Relaxed structures from a DFT study of an O vacancy near the interface of amorphous HfO2 on amorphous InGaZn4O7

They can include metastable forms and reference structures, such as a clean host or a free molecule. Learned potentials proposed many of the starting structures, and made any amorphous part.

A reaction's end (Ga11H2Hf40In11O156Zn44, charge +2), relaxed in r2SCAN:
264
Lattice="11 0 0 0 11 0 0 0 26.5684" pbc="T T T"
O 4.493 8.632 0.109
O 10.993 7.236 0.54
O 3.032 6.477 0.6
In 1.484 2.624 0.817
O 6.907 9.029 0.956
Zn 7.421 7.136 1.083
O 1.866 10.023 1.138
Zn 10.992 10.948 1.183
O 6.23 5.601 1.26
O 1.363 4.583 1.446
Zn 2.942 8.39 1.416
O 5.279 0.013 1.547
Zn 5.791 1.908 1.452
In 7.904 10.677 1.803
O 10.852 1.83 1.971
Zn 4.45 5.929 1.97
Zn 3.37 0.099 2.067
Zn 10.273 7.673 2.275
O 7.635 1.679 2.358
O 2.606 1.857 2.426
O 5.216 3.451 2.437
H 9.669 10.671 2.366
Zn 5.59 9.077 2.516
O 8.879 4.223 2.658
Zn 6.891 4.376 2.672
Ga 9.247 2.455 2.773
O 8.458 7.276 2.769
O 4.24 7.789 2.819
Zn 1.487 5.159 3.244
O 3.441 5.437 3.622
Zn 0.939 1.874 3.69
O 0.119 6.438 3.696
O 6.985 9.936 3.655
In 3.697 3.219 3.756
O 10.319 9.053 3.92
O 3.919 10.576 3.923
In 8.98 5.711 4.171
Zn 5.704 0.225 4.379
O 1.7 3.521 4.441
O 9.923 1.862 4.467
O 2.193 8.339 4.521
Zn 8.25 8.724 4.508
O 7.022 4.887 4.597
Ga 3.627 7.058 4.581
Zn 10.137 10.896 4.608
Ga 0.439 7.88 4.832
O 1.235 0.296 5.037
O 5.022 2.067 4.973
Ga 2.705 10.031 5.133
Zn 6.372 3.353 5.48
O 8.257 7.189 5.679
O 5.05 7.399 5.678
Zn 1.013 4.683 5.937
O 10.013 4.943 5.877
O 8.889 10.365 6.029
Zn 9.55 3.037 6.092
Zn 6.492 6.138 6.109
O 2.343 6.087 6.267
O 5.979 10.856 6.364
Ga 1.158 1.335 6.605
O 0.092 7.907 6.616
Zn 4.661 1.33 6.741
O 7.753 2.401 6.694
Zn 5.347 8.991 6.734
O 3.283 9.503 6.837
Ga 7.683 0.482 6.885
O 0.437 2.978 6.91
O 5.326 4.489 6.86
O 2.836 1.132 7.346
In 9.445 6.56 7.345
Zn 10.178 9.563 7.341
Zn 3.682 5.28 7.461
Zn 1.972 7.633 7.588
O 0.084 0.287 7.679
O 7.601 5.521 7.955
O 6.343 8.34 8.322
In 6.561 3.655 8.413
Ga 2.669 10.465 8.429
O 5.216 2.019 8.481
O 7.713 0.262 8.701
Zn 0.632 3.875 8.709
O 10.683 5.563 8.733
O 9.394 8.391 8.734
O 3.494 6.894 8.831
O 1.477 9.093 8.837
O 2.595 4.146 8.868
Zn 3.309 2.36 9.195
Ga 0.24 0.922 9.415
Zn 4.633 8.363 9.422
Zn 5.763 0.535 9.572
In 6.73 6.459 9.598
O 4.204 10.259 9.554
O 2.047 0.785 9.792
O 10.675 2.591 9.809
In 7.711 9.346 9.778
O 5.343 4.89 10.014
In 10.946 8.942 10.29
Zn 8.288 1.359 10.386
O 7.373 3.119 10.386
In 3.289 5.506 10.43
O 10.106 10.878 10.363
Ga 10.287 5.915 10.468
O 6.055 8.006 10.833
O 8.43 6.124 10.867
O 4.068 2.105 11.027
O 0.548 7.115 11.063
O 6.915 10.995 11.058
Zn 5.582 3.348 11.348
In 3.339 -0.001 11.494
O 8.939 8.873 11.489
Zn 8.419 4.267 11.618
O 10.422 4.553 11.726
Zn 10.787 2.63 11.767
O 1.598 9.815 11.914
O 2.287 4.6 12.065
O 3.717 6.891 12.088
Zn 2.078 7.972 12.145
Zn 9.415 10.636 12.222
O 9.092 1.613 12.263
Zn 2.76 2.68 12.4
Zn 8.289 7.392 12.528
Ga 5.173 7.963 12.535
O 4.707 9.748 12.56
Zn 6.38 10.786 12.904
O 1.027 1.831 12.998
Zn 0.587 5.471 13.047
O 5.156 4.022 13.142
O 3.723 0.959 13.448
O 6.53 7.048 13.416
O 8.19 4.125 13.554
Zn 3.513 5.161 13.564
O 6.547 1.621 13.747
Zn 1.056 10.882 13.662
Ga 8.273 2.288 13.821
O 1.391 7.158 13.76
O 9.549 6.692 13.859
O 10.215 10.014 13.868
Zn 6.483 5.099 13.971
Zn 10.743 8.158 14.279
O 7.14 9.615 14.28
O 2.981 3.239 14.401
O 10.962 4.307 14.636
Zn 4.085 10.294 14.588
Hf 4.827 2.244 14.656
O 4.507 8.267 14.744
O 2.175 9.799 14.903
Hf 1.159 2.728 14.978
O 9.299 1.543 15.153
Hf 9.295 5.285 15.308
Hf 8.725 10.365 15.344
O 3.136 5.808 15.387
Hf 2.574 7.76 15.398
Hf 6.491 7.867 15.519
O 7.273 5.924 15.599
O 0.958 0.944 15.715
O 4.776 0.713 16.023
O 5.163 3.798 16
O 0.631 8.008 16.126
O 8.454 8.375 16.09
O 8.225 3.796 16.229
O 7.528 0.489 16.544
O 10.212 10.05 16.628
O 1.892 3.338 16.812
Hf 1.29 10.297 16.867
Hf 3.447 4.655 17.027
O 5.379 6.568 17.013
O 5.867 9.1 17.047
O 9.827 6.05 17.107
Hf 8.753 2.087 17.182
O 2.875 8.759 17.207
Hf 6.631 4.739 17.352
Hf 10.064 8.065 17.402
Hf 5.84 0.063 17.664
O 10.291 3.535 18.039
O 1.961 0.635 18.19
Hf 4.452 7.918 18.201
O 10.163 1.063 18.292
O 7.268 2.857 18.311
O 2.993 6.188 18.285
Hf 0.948 2.302 18.469
O 4.916 4.274 18.462
O 0.307 9.392 18.634
O 7.715 5.841 18.757
O 8.756 8.661 18.898
O 7.506 0.244 19.006
O 4.655 9.888 18.994
Hf 9.611 5.113 19.146
O 5.134 1.473 19.222
O 2.339 3.759 19.243
O 0.362 6.824 19.333
Hf 9.398 10.599 19.51
O 5.65 7.413 19.828
Hf 4.236 3.223 20.027
Hf 1.911 5.647 20.032
Hf 7.681 7.638 20.235
Hf 7.223 1.957 20.268
Hf 1.135 8.736 20.313
O 8.66 3.631 20.351
O 0.609 2.038 20.492
O 2.848 7.542 20.532
Hf 4.382 10.949 20.615
O 10.963 4.659 20.731
O 8.996 1.081 20.846
O 9.06 6.425 20.908
O 2.441 10.21 21.006
O 10.964 10.363 21.012
O 5.937 3.405 21.078
O 3.373 1.68 21.157
O 3.585 4.924 21.231
O 8.401 9.513 21.273
O 6.187 0.515 21.451
Hf 9.978 2.729 21.547
Hf 4.721 7.376 21.668
Hf 1.61 0.889 21.845
O 4.821 9.418 21.904
O 0.172 8.011 22.005
O 6.783 7.948 22.138
O 1.461 5.87 22.336
Hf 10.289 5.832 22.39
O 5.764 5.881 22.646
O 7.902 2.536 22.671
Hf 6.677 10.008 22.697
Hf 9.896 9.955 22.718
O 1.794 2.96 22.93
Hf 6.557 4.057 22.926
O 10.826 1.112 22.957
Hf 2.916 4.515 23.12
O 10.371 3.908 23.194
O 8.351 5.489 23.389
O 3.59 7.462 23.37
Hf 1.541 7.621 23.54
O 4.651 3.434 23.589
O 8.347 10.905 23.594
O 8.932 8.303 23.715
O 2.389 0.53 23.806
Hf 7.16 7.053 24.04
O 0.349 9.431 24.176
O 5.786 0.56 24.26
Hf 0.481 2.396 24.529
O 0.02 6.604 24.463
O 6.19 8.89 24.512
Hf 7.744 1.547 24.648
Hf 4.101 1.818 24.812
O 2.52 5.677 24.787
O 7.218 3.614 24.936
Zn 9.186 4.184 24.874
O 9.533 2.13 25.148
O 5.686 6.123 25.213
O 2.204 8.346 25.35
Hf 4.009 7.166 25.444
O 2.412 2.808 25.492
Hf 9.901 8.041 25.476
Hf 1.943 10.386 25.458
O 0.081 4.113 25.738
O 3.785 0.082 25.919
O 8.291 6.977 25.863
O 0.752 0.905 26.092
Hf 5.707 10.185 26.088
H 9.134 10.454 26.129
O 7.455 0.364 26.324
O 5.166 2.593 26.283
Zn 5.973 4.415 26.255
Hf 1.16 5.718 26.386
O 9.768 9.817 26.527

A reaction's end (Ga11H2Hf40In11O156Zn44, charge +2), relaxed in r2SCAN:
264
Lattice="11 0 0 0 11 0 0 0 26.5684" pbc="T T T"
O 4.46 8.586 0.137
O 10.907 7.229 0.563
O 2.931 6.5 0.66
In 1.464 2.605 0.824
Zn 7.132 7.059 0.836
O 6.878 8.967 0.946
Zn 0.11 10.918 1.121
O 6.112 5.516 1.3
O 1.83 9.988 1.311
H 9.729 9.993 1.344
Zn 5.832 1.817 1.448
Zn 2.881 8.397 1.422
O 1.271 4.558 1.472
O 5.21 10.953 1.538
In 7.938 10.606 1.676
O 10.84 1.692 2.048
Zn 4.374 5.997 1.981
Zn 3.314 0.084 2.076
Zn 10.317 7.825 2.277
O 7.73 1.504 2.438
O 2.609 1.876 2.447
Zn 5.516 9.139 2.497
O 5.366 3.273 2.592
O 8.441 7.126 2.561
O 8.879 4.169 2.727
Zn 6.9 4.385 2.704
Ga 9.271 2.402 2.844
O 4.217 7.806 2.864
H 7.926 7.837 2.969
Zn 1.463 5.176 3.242
O 3.429 5.431 3.63
O 7.056 9.878 3.632
Zn 0.98 1.879 3.711
O 0.073 6.508 3.677
In 3.719 3.215 3.761
O 10.255 9.142 3.886
O 3.964 10.597 3.952
In 9.02 5.691 4.21
Zn 5.761 0.249 4.357
O 1.709 3.543 4.454
O 9.96 1.88 4.555
O 7.051 4.934 4.633
Ga 3.608 7.055 4.622
O 2.175 8.371 4.551
Zn 10.218 10.939 4.724
Ga 0.401 7.96 4.809
O 5.031 2.068 5.031
Zn 8.151 9.011 4.98
O 1.268 0.313 5.084
Ga 2.744 10.047 5.149
Zn 6.361 3.385 5.483
O 8.287 7.237 5.634
O 5.057 7.421 5.695
O 10.047 4.986 5.914
Zn 1.06 4.72 5.954
Zn 6.487 6.159 6.144
O 8.935 10.415 6.136
Zn 9.589 3.076 6.162
O 2.39 6.132 6.256
O 6.053 10.851 6.344
Ga 1.196 1.396 6.634
O 0.084 7.942 6.595
O 7.775 2.455 6.729
Zn 4.697 1.307 6.77
Zn 5.33 9.008 6.776
O 0.491 3.046 6.937
O 5.327 4.512 6.876
O 3.305 9.522 6.865
Ga 7.699 0.555 6.959
O 2.861 1.148 7.375
In 9.451 6.613 7.37
Zn 3.698 5.32 7.5
Zn 10.344 9.599 7.479
Zn 1.992 7.683 7.579
O 0.038 0.417 7.681
O 7.594 5.582 7.943
O 6.349 8.373 8.342
In 6.56 3.689 8.433
O 5.237 2.028 8.494
Ga 2.671 10.499 8.457
Zn 0.651 3.918 8.749
O 10.686 5.594 8.737
O 1.367 9.188 8.748
O 7.709 0.305 8.755
O 3.47 6.947 8.848
O 9.401 8.415 8.75
O 2.614 4.181 8.885
Zn 3.324 2.391 9.209
Ga 0.232 0.975 9.442
Zn 4.645 8.383 9.475
In 6.744 6.491 9.627
O 4.185 10.272 9.585
Zn 5.732 0.588 9.667
O 2.04 0.816 9.81
O 10.672 2.642 9.83
In 7.718 9.379 9.803
O 5.343 4.926 10.012
Zn 8.274 1.395 10.426
O 7.368 3.159 10.399
In 10.964 8.985 10.365
O 10.103 10.912 10.373
In 3.285 5.544 10.459
Ga 10.303 5.948 10.477
O 8.446 6.148 10.871
O 6.068 8.037 10.862
O 4.094 2.112 11.026
O 0.592 7.133 11.029
O 6.913 0.013 11.099
Zn 5.578 3.388 11.37
In 3.318 0.011 11.529
O 8.958 8.892 11.499
Zn 8.429 4.296 11.638
O 10.43 4.585 11.732
Zn 10.779 2.659 11.794
O 1.577 9.808 11.893
O 2.301 4.608 12.082
O 3.726 6.923 12.075
Zn 2.086 7.977 12.17
Zn 9.405 10.666 12.246
O 9.083 1.634 12.285
Zn 2.758 2.682 12.405
Zn 8.308 7.414 12.55
Ga 5.171 7.977 12.59
O 4.706 9.768 12.575
Zn 6.373 10.803 12.947
O 1.025 1.84 12.982
Zn 0.577 5.457 13.083
O 5.143 4.032 13.164
O 3.708 0.969 13.449
O 6.557 7.037 13.407
O 8.185 4.124 13.558
Zn 3.486 5.128 13.632
Zn 1.034 10.901 13.702
O 6.539 1.634 13.781
O 1.392 7.134 13.756
Ga 8.268 2.293 13.861
O 9.557 6.678 13.87
O 10.212 9.995 13.864
Zn 6.485 5.102 13.969
Zn 10.746 8.144 14.312
O 7.163 9.594 14.269
O 2.959 3.229 14.403
O 10.94 4.283 14.639
Zn 4.075 10.285 14.594
Hf 4.808 2.249 14.685
O 4.522 8.219 14.695
O 2.179 9.751 14.867
Hf 1.15 2.717 15.007
O 9.31 1.529 15.17
Hf 9.282 5.271 15.331
Hf 2.576 7.732 15.394
Hf 8.738 10.338 15.361
O 3.098 5.775 15.451
Hf 6.513 7.848 15.514
O 0.979 0.885 15.63
O 7.265 5.9 15.606
O 4.761 0.689 16.011
O 5.108 3.779 16.041
O 0.643 7.946 16.134
O 8.467 8.349 16.098
O 8.204 3.767 16.226
O 7.533 0.463 16.547
O 10.247 10.006 16.605
O 1.857 3.322 16.834
Hf 1.308 10.278 16.862
O 5.367 6.549 17.001
O 5.874 9.095 17.004
Hf 3.398 4.658 17.137
O 9.812 6.023 17.124
Hf 8.745 2.067 17.203
O 2.896 8.758 17.173
Hf 6.6 4.704 17.362
Hf 10.091 8.034 17.434
Hf 5.837 0.06 17.663
O 1.948 0.668 18.117
O 10.259 3.502 18.06
Hf 4.473 7.919 18.165
O 10.146 1.019 18.299
O 7.245 2.838 18.315
O 2.993 6.227 18.381
Hf 0.912 2.282 18.524
O 4.893 4.251 18.51
O 0.33 9.369 18.624
O 7.68 5.816 18.744
O 8.754 8.642 18.909
O 7.472 0.237 19.014
O 4.7 9.866 18.965
O 5.09 1.466 19.218
Hf 9.567 5.088 19.17
O 2.311 3.773 19.257
O 0.302 6.805 19.33
Hf 9.35 10.584 19.561
O 5.608 7.387 19.818
Hf 4.186 3.195 20.087
Hf 1.84 5.635 20.116
Hf 7.653 7.63 20.241
Hf 7.196 1.952 20.282
O 8.637 3.608 20.378
Hf 1.044 8.735 20.354
O 0.607 1.958 20.527
Hf 4.348 10.931 20.578
O 10.929 4.643 20.745
O 2.702 7.53 20.75
O 2.39 10.252 20.69
O 8.963 1.091 20.844
O 8.976 6.37 20.917
O 10.864 10.305 21.044
O 5.901 3.368 21.112
O 3.331 1.634 21.199
O 3.583 4.953 21.242
O 8.358 9.49 21.299
O 6.159 0.492 21.443
Hf 9.985 2.703 21.572
Hf 4.687 7.314 21.653
Hf 1.567 0.719 21.876
O 4.742 9.387 21.881
O 10.995 7.902 22.027
O 6.716 7.919 22.12
O 1.415 5.839 22.347
Hf 10.219 5.849 22.426
O 7.882 2.487 22.703
O 5.748 5.832 22.674
Hf 6.653 9.979 22.656
O 1.713 3.102 22.902
Hf 9.946 9.841 22.864
O 10.802 1.104 22.977
Hf 6.536 3.992 22.968
O 1.36 9.708 23.141
O 10.316 3.898 23.217
Hf 2.914 4.543 23.157
O 8.28 5.413 23.422
O 3.632 7.343 23.399
Hf 1.617 7.662 23.393
O 4.617 3.405 23.628
O 8.306 10.818 23.587
O 8.906 8.135 23.653
O 2.349 0.882 23.847
Hf 7.08 7.004 24.005
O 5.739 0.573 24.285
Hf 0.503 2.446 24.496
O 0.029 6.649 24.455
O 6.157 8.872 24.502
Hf 7.778 1.462 24.648
Hf 4.042 1.81 24.852
Zn 9.12 4.118 24.892
O 2.494 5.638 24.856
O 7.146 3.522 24.983
O 10.614 9.702 24.985
Hf 1.772 10.381 25.133
O 9.536 2.106 25.162
O 5.612 6.103 25.272
O 2.107 8.344 25.279
O 2.38 2.911 25.528
Hf 3.92 7.139 25.472
Hf 9.861 7.922 25.452
O 0.009 4.134 25.752
O 8.182 6.918 25.826
O 3.667 10.966 25.806
Hf 5.603 10.174 26.028
O 0.793 0.92 26.115
Zn 5.851 4.341 26.24
O 7.31 0.386 26.362
O 5.025 2.574 26.409
Hf 1.098 5.703 26.385

A reaction's end (Ga11H2Hf40In11O156Zn44, charge +2), relaxed in r2SCAN:
264
Lattice="11 0 0 0 11 0 0 0 26.5684" pbc="T T T"
O 4.461 8.608 0.111
H 9.728 10.304 0.341
O 10.942 7.219 0.513
O 3.007 6.427 0.651
In 1.54 2.61 0.804
O 6.839 9.08 1.021
Zn 7.36 7.148 1.07
H 9.706 10.004 1.054
O 6.273 5.548 1.273
Zn 0.445 10.973 1.275
Zn 5.069 2.064 1.435
O 5.211 0.174 1.495
O 1.275 4.541 1.456
Zn 3 8.286 1.485
O 1.926 9.865 1.514
In 7.383 10.968 1.794
Zn 4.467 5.788 2.017
O 10.9 1.661 2.077
Zn 10.2 7.577 2.217
Zn 3.371 10.974 2.213
O 2.715 1.874 2.422
O 5.141 3.586 2.527
Zn 6.976 4.263 2.636
O 7.718 1.75 2.657
O 8.985 4.218 2.698
Zn 5.752 8.791 2.672
O 8.406 7.294 2.776
Ga 9.366 2.458 2.908
O 4.298 7.679 2.889
Zn 1.428 5.17 3.229
Zn 1.045 1.843 3.731
O 3.358 5.438 3.672
O 0.091 6.512 3.678
O 6.959 9.957 3.686
O 10.277 9.22 3.812
In 3.683 3.29 3.92
O 3.969 10.567 4.026
In 8.956 5.738 4.192
Zn 5.715 0.24 4.472
O 1.666 3.535 4.47
O 2.193 8.368 4.529
O 10.04 1.91 4.594
O 7.025 4.881 4.574
Zn 8.293 8.81 4.554
Ga 3.581 7.026 4.666
Ga 0.4 8.013 4.738
Zn 10.181 10.964 4.741
O 5.035 2.092 5.022
O 1.278 0.308 5.087
Ga 2.725 10.027 5.199
Zn 6.428 3.354 5.5
O 8.244 7.228 5.668
O 5.046 7.406 5.707
O 10.021 4.994 5.89
Zn 1.015 4.752 5.96
Zn 6.49 6.141 6.109
O 8.881 10.359 6.058
Zn 9.584 3.094 6.183
O 2.379 6.133 6.273
O 5.994 10.872 6.426
O 0.074 7.977 6.532
Ga 1.169 1.401 6.633
O 7.782 2.422 6.723
Zn 4.68 1.353 6.792
Zn 5.355 8.992 6.772
Ga 7.705 0.503 6.928
O 5.315 4.499 6.853
O 3.294 9.486 6.89
O 0.488 3.058 6.953
In 9.441 6.625 7.343
O 2.845 1.137 7.353
Zn 10.249 9.601 7.398
Zn 3.702 5.33 7.511
Zn 1.978 7.699 7.566
O 0.008 0.403 7.66
O 7.588 5.562 7.943
In 6.548 3.699 8.434
O 6.347 8.368 8.352
O 5.217 2.052 8.515
Ga 2.665 10.497 8.457
O 7.715 0.295 8.735
O 10.685 5.614 8.717
O 9.4 8.418 8.735
Zn 0.644 3.931 8.755
O 3.471 6.95 8.847
O 1.38 9.179 8.759
O 2.607 4.189 8.889
Zn 3.303 2.399 9.221
Ga 0.217 0.973 9.418
Zn 4.637 8.392 9.472
Zn 5.746 0.574 9.625
In 6.734 6.498 9.611
O 4.184 10.285 9.583
O 2.027 0.826 9.79
O 10.658 2.64 9.814
In 7.716 9.378 9.796
O 5.337 4.93 10.008
In 10.953 8.987 10.327
Zn 8.274 1.396 10.405
O 7.361 3.157 10.395
O 10.096 10.916 10.362
In 3.282 5.554 10.456
Ga 10.291 5.961 10.457
O 8.437 6.157 10.857
O 6.058 8.038 10.861
O 4.07 2.125 11.034
O 0.576 7.143 11.028
O 6.911 0.019 11.08
Zn 5.572 3.384 11.36
In 3.319 0.027 11.52
O 8.954 8.897 11.488
Zn 8.424 4.303 11.616
O 10.423 4.591 11.707
Zn 10.77 2.664 11.775
O 1.579 9.828 11.886
O 2.287 4.625 12.075
O 3.716 6.93 12.08
Zn 2.076 7.994 12.151
Zn 9.408 10.67 12.229
O 9.079 1.637 12.269
Zn 2.742 2.701 12.397
Zn 8.297 7.419 12.531
Ga 5.164 7.989 12.58
O 4.703 9.781 12.567
Zn 6.373 10.812 12.926
O 1.016 1.854 12.973
Zn 0.573 5.472 13.055
O 5.138 4.043 13.152
O 3.696 0.979 13.449
O 6.549 7.046 13.398
O 8.183 4.134 13.54
Zn 3.485 5.15 13.614
O 1.387 7.15 13.742
Zn 1.037 10.912 13.682
O 6.532 1.645 13.758
Ga 8.262 2.302 13.837
O 9.552 6.689 13.85
O 10.213 10.008 13.851
Zn 6.483 5.11 13.953
Zn 10.741 8.155 14.286
O 7.159 9.604 14.251
O 2.957 3.248 14.388
O 10.941 4.298 14.619
Zn 4.075 10.298 14.582
Hf 4.803 2.262 14.665
O 4.518 8.233 14.685
O 2.177 9.772 14.861
Hf 1.148 2.732 14.988
O 9.305 1.54 15.146
Hf 9.282 5.282 15.307
Hf 8.735 10.35 15.338
O 3.098 5.793 15.437
Hf 2.571 7.749 15.374
Hf 6.512 7.856 15.493
O 0.967 0.906 15.627
O 7.266 5.91 15.589
O 4.762 0.705 15.997
O 5.11 3.794 16.024
O 0.637 7.969 16.114
O 8.465 8.359 16.076
O 8.206 3.779 16.205
O 7.532 0.477 16.524
O 10.233 10.023 16.596
O 1.864 3.338 16.816
Hf 1.299 10.29 16.843
O 5.369 6.557 16.983
O 5.874 9.105 16.982
Hf 3.405 4.674 17.115
O 9.814 6.033 17.101
Hf 8.749 2.078 17.174
O 2.89 8.764 17.162
Hf 6.604 4.715 17.34
Hf 10.084 8.044 17.408
Hf 5.839 0.071 17.639
O 10.265 3.515 18.031
O 1.952 0.674 18.101
Hf 4.476 7.931 18.142
O 10.15 1.035 18.275
O 7.247 2.843 18.287
O 3 6.238 18.37
Hf 0.919 2.294 18.492
O 4.899 4.264 18.491
O 0.322 9.377 18.604
O 7.686 5.829 18.729
O 8.754 8.642 18.892
O 4.704 9.875 18.943
O 7.478 0.238 18.989
Hf 9.578 5.098 19.144
O 5.098 1.476 19.195
O 2.317 3.778 19.241
O 0.306 6.809 19.31
Hf 9.357 10.591 19.525
O 5.612 7.398 19.797
Hf 4.198 3.206 20.063
Hf 1.846 5.64 20.093
Hf 7.204 1.958 20.248
Hf 7.655 7.624 20.217
O 8.643 3.614 20.344
Hf 1.049 8.737 20.328
O 0.604 1.97 20.496
Hf 4.352 10.939 20.553
O 10.931 4.648 20.722
O 2.395 10.259 20.657
O 8.968 1.093 20.816
O 2.701 7.537 20.751
O 8.973 6.365 20.911
O 10.871 10.313 21.013
O 5.918 3.377 21.082
O 3.335 1.643 21.168
O 3.596 4.968 21.218
O 8.368 9.497 21.277
O 6.163 0.507 21.419
Hf 9.98 2.712 21.543
Hf 4.7 7.317 21.634
Hf 1.565 0.733 21.823
O 4.75 9.397 21.856
O 0.009 7.902 21.994
O 6.726 7.932 22.105
O 1.422 5.834 22.316
Hf 10.227 5.858 22.41
O 5.788 5.84 22.631
Hf 6.669 9.987 22.613
O 7.908 2.507 22.675
Hf 9.95 9.853 22.824
O 1.714 3.102 22.865
Hf 6.545 4.003 22.939
O 10.812 1.098 22.955
Hf 2.913 4.546 23.125
O 1.369 9.7 23.1
O 10.323 3.897 23.195
O 3.657 7.339 23.383
Hf 1.643 7.652 23.354
O 4.619 3.406 23.547
O 8.306 5.439 23.459
O 8.93 8.135 23.617
O 8.314 10.827 23.554
O 2.368 0.881 23.787
Hf 7.094 7.035 24.006
O 5.741 0.622 24.269
O 0.049 6.641 24.41
Hf 0.497 2.461 24.466
O 6.171 8.917 24.47
Hf 7.793 1.47 24.623
Hf 4.042 1.815 24.755
O 2.5 5.648 24.821
Zn 9.13 4.12 24.875
O 7.156 3.517 24.954
O 10.622 9.716 24.96
Hf 1.789 10.378 25.054
O 9.556 2.099 25.155
O 5.626 6.129 25.215
O 2.119 8.35 25.249
Hf 9.885 7.92 25.403
O 2.345 2.916 25.466
Hf 3.935 7.136 25.471
O 0.003 4.152 25.726
O 3.669 10.984 25.768
O 8.16 7.066 25.873
Hf 5.601 10.175 25.998
O 0.857 0.881 26.135
Zn 5.953 4.435 26.219
O 7.344 0.376 26.306
O 4.907 2.771 26.282
Hf 1.128 5.687 26.36
